Relaxed structures from a DFT study of gaseous SnH3(OMe); name: trihydrido(methoxo)tin

They can include metastable forms and fragments. An ion may have rearranged or come apart. Learned potentials proposed many of the starting structures.

The neutral form of SnH3(OMe) (1 C, 6 H, 1 O and 1 Sn atoms, singlet), relaxed in ωB97X-D3(BJ):
9
pbc="F F F"
Sn -1.398 0.102 0.378
H -1.045 1.227 1.609
H -2.532 -1.065 0.846
H -1.811 0.898 -1.071
C 1.39 -0.201 -0.365
O 0.244 -0.92 0.034
H 1.707 0.53 0.394
H 1.234 0.337 -1.312
H 2.21 -0.909 -0.512

The cation of SnH3(OMe) (1 C, 6 H, 1 O and 1 Sn atoms, charge +1, doublet), relaxed in ωB97X-D3(BJ):
9
pbc="F F F"
Sn -0.724 0.771 -1.339
H 0.454 1.813 -1.925
H -2.171 1.414 -0.782
H -0.703 -0.831 -1.853
C 0.635 -0.704 1.156
O 0.18 0.472 0.626
H 1.679 -0.528 1.483
H 0.532 -1.574 0.506
H 0.118 -0.833 2.129

The anion of SnH3(OMe) (1 C, 6 H, 1 O and 1 Sn atoms, charge -1, doublet), relaxed in ωB97X-D3(BJ):
9
pbc="F F F"
Sn -0.761 0.211 -1.232
H 0.756 1.071 -1.426
H -1.967 1.457 -1.05
H -1.053 -0.115 -3.035
C 0.627 -0.538 1.351
O -0.533 0.077 0.914
H 1.543 -0.115 0.89
H 0.651 -1.627 1.145
H 0.738 -0.421 2.444
